Relaxed crystal structures

Ga2SbO5 (Cmcm), relaxed in r2SCAN+rVV10:
{"group": "Cmcm", "cell": {"a": 3.836, "b": 9.706, "c": 10.541}, "sites": [["Sb", "4c", 0, 0.1817, 0.25], ["Ga", "8f", 0, 0.1411, 0.549], ["O", "4c", 0, 0.755, 0.25], ["O", "8f", 0, 0.0407, 0.1136], ["O", "8f", 0, 0.3105, 0.0593]]}

V3O5 (Cmcm), relaxed in r2SCAN+rVV10:
{"group": "Cmcm", "cell": {"a": 3.712, "b": 9.726, "c": 9.702}, "sites": [["V", "4c", 0, 0.1909, 0.25], ["V", "8f", 0, 0.1359, 0.5597], ["O", "4c", 0, 0.7637, 0.25], ["O", "8f", 0, 0.0478, 0.1198], ["O", "8f", 0, 0.3091, 0.072]]}

Mo3N5 (Cmcm), relaxed in r2SCAN+rVV10:
{"group": "Cmcm", "cell": {"a": 3.642, "b": 10.08, "c": 10.368}, "sites": [["Mo", "4c", 0, 0.2055, 0.25], ["Mo", "8f", 0, 0.1169, 0.5493], ["N", "4c", 0, 0.776, 0.25], ["N", "8f", 0, 0.0561, 0.1305], ["N", "8f", 0, 0.3184, 0.0676]]}

AlV2O5 (Cmcm), relaxed in r2SCAN+rVV10:
{"group": "Cmcm", "cell": {"a": 3.626, "b": 9.602, "c": 9.617}, "sites": [["Al", "4c", 0, 0.1902, 0.25], ["V", "8f", 0, 0.1348, 0.561], ["O", "4c", 0, 0.7455, 0.25], ["O", "8f", 0, 0.0514, 0.1166], ["O", "8f", 0, 0.3116, 0.0795]]}

Ta2MoN5 (Cmcm), relaxed in r2SCAN+rVV10:
{"group": "Cmcm", "cell": {"a": 3.844, "b": 10.229, "c": 10.152}, "sites": [["Mo", "4c", 0, 0.1952, 0.25], ["Ta", "8f", 0, 0.1337, 0.5602], ["N", "4c", 0, 0.7627, 0.25], ["N", "8f", 0, 0.0477, 0.1215], ["N", "8f", 0, 0.3074, 0.0741]]}

VMo2N5 (Cmcm), relaxed in r2SCAN+rVV10:
{"group": "Cmcm", "cell": {"a": 3.685, "b": 10.043, "c": 9.835}, "sites": [["V", "4c", 0, 0.207, 0.25], ["Mo", "8f", 0, 0.1216, 0.5604], ["N", "4c", 0, 0.7596, 0.25], ["N", "8f", 0, 0.0514, 0.1283], ["N", "8f", 0, 0.3163, 0.0733]]}

Cr3O5 (Cmcm), relaxed in r2SCAN:
{"group": "Cmcm", "cell": {"a": 3.767, "b": 9.477, "c": 9.568}, "sites": [["Cr", "4c", 0, 0.1903, 0.25], ["Cr", "8f", 0, 0.1412, 0.5602], ["O", "4c", 0, 0.7543, 0.25], ["O", "8f", 0, 0.05, 0.1153], ["O", "8f", 0, 0.3127, 0.0705]]}

Cr3O5 (Cmcm), relaxed in r2SCAN+rVV10:
{"group": "Cmcm", "cell": {"a": 3.761, "b": 9.448, "c": 9.544}, "sites": [["Cr", "4c", 0, 0.1907, 0.25], ["Cr", "8f", 0, 0.1412, 0.5603], ["O", "4c", 0, 0.7542, 0.25], ["O", "8f", 0, 0.05, 0.1155], ["O", "8f", 0, 0.3133, 0.0704]]}

Cr2VO5 (Cmcm), relaxed in r2SCAN:
{"group": "Cmcm", "cell": {"a": 3.767, "b": 9.476, "c": 9.689}, "sites": [["V", "4c", 0, 0.1848, 0.25], ["Cr", "8f", 0, 0.1429, 0.5591], ["O", "4c", 0, 0.7509, 0.25], ["O", "8f", 0, 0.0509, 0.1165], ["O", "8f", 0, 0.3136, 0.0681]]}

CrV2O5 (Cmcm), relaxed in r2SCAN:
{"group": "Cmcm", "cell": {"a": 3.733, "b": 9.593, "c": 9.774}, "sites": [["Cr", "4c", 0, 0.1923, 0.25], ["V", "8f", 0, 0.1366, 0.5607], ["O", "4c", 0, 0.7548, 0.25], ["O", "8f", 0, 0.0512, 0.1143], ["O", "8f", 0, 0.3136, 0.0728]]}

AlCr2O5 (Cmcm), relaxed in r2SCAN:
{"group": "Cmcm", "cell": {"a": 3.656, "b": 9.494, "c": 9.484}, "sites": [["Al", "4c", 0, 0.1912, 0.25], ["Cr", "8f", 0, 0.1368, 0.5611], ["O", "4c", 0, 0.753, 0.25], ["O", "8f", 0, 0.0499, 0.1172], ["O", "8f", 0, 0.3086, 0.0749]]}

MnCr2O5 (Cmcm), relaxed in r2SCAN+rVV10:
{"group": "Cmcm", "cell": {"a": 3.812, "b": 9.313, "c": 9.388}, "sites": [["Mn", "4c", 0, 0.1899, 0.25], ["Cr", "8f", 0, 0.1448, 0.5621], ["O", "4c", 0, 0.7442, 0.25], ["O", "8f", 0, 0.0512, 0.1187], ["O", "8f", 0, 0.3153, 0.0766]]}

GeV2O5 (Cmcm), relaxed in r2SCAN:
{"group": "Cmcm", "cell": {"a": 3.706, "b": 9.795, "c": 9.71}, "sites": [["Ge", "4c", 0, 0.1792, 0.25], ["V", "8f", 0, 0.139, 0.5656], ["O", "4c", 0, 0.7379, 0.25], ["O", "8f", 0, 0.0475, 0.1171], ["O", "8f", 0, 0.3015, 0.0861]]}

GaCr2O5 (Cmcm), relaxed in r2SCAN+rVV10:
{"group": "Cmcm", "cell": {"a": 3.644, "b": 9.621, "c": 9.733}, "sites": [["Ga", "4c", 0, 0.1889, 0.25], ["Cr", "8f", 0, 0.1359, 0.5599], ["O", "4c", 0, 0.7652, 0.25], ["O", "8f", 0, 0.0479, 0.1141], ["O", "8f", 0, 0.3082, 0.0667]]}
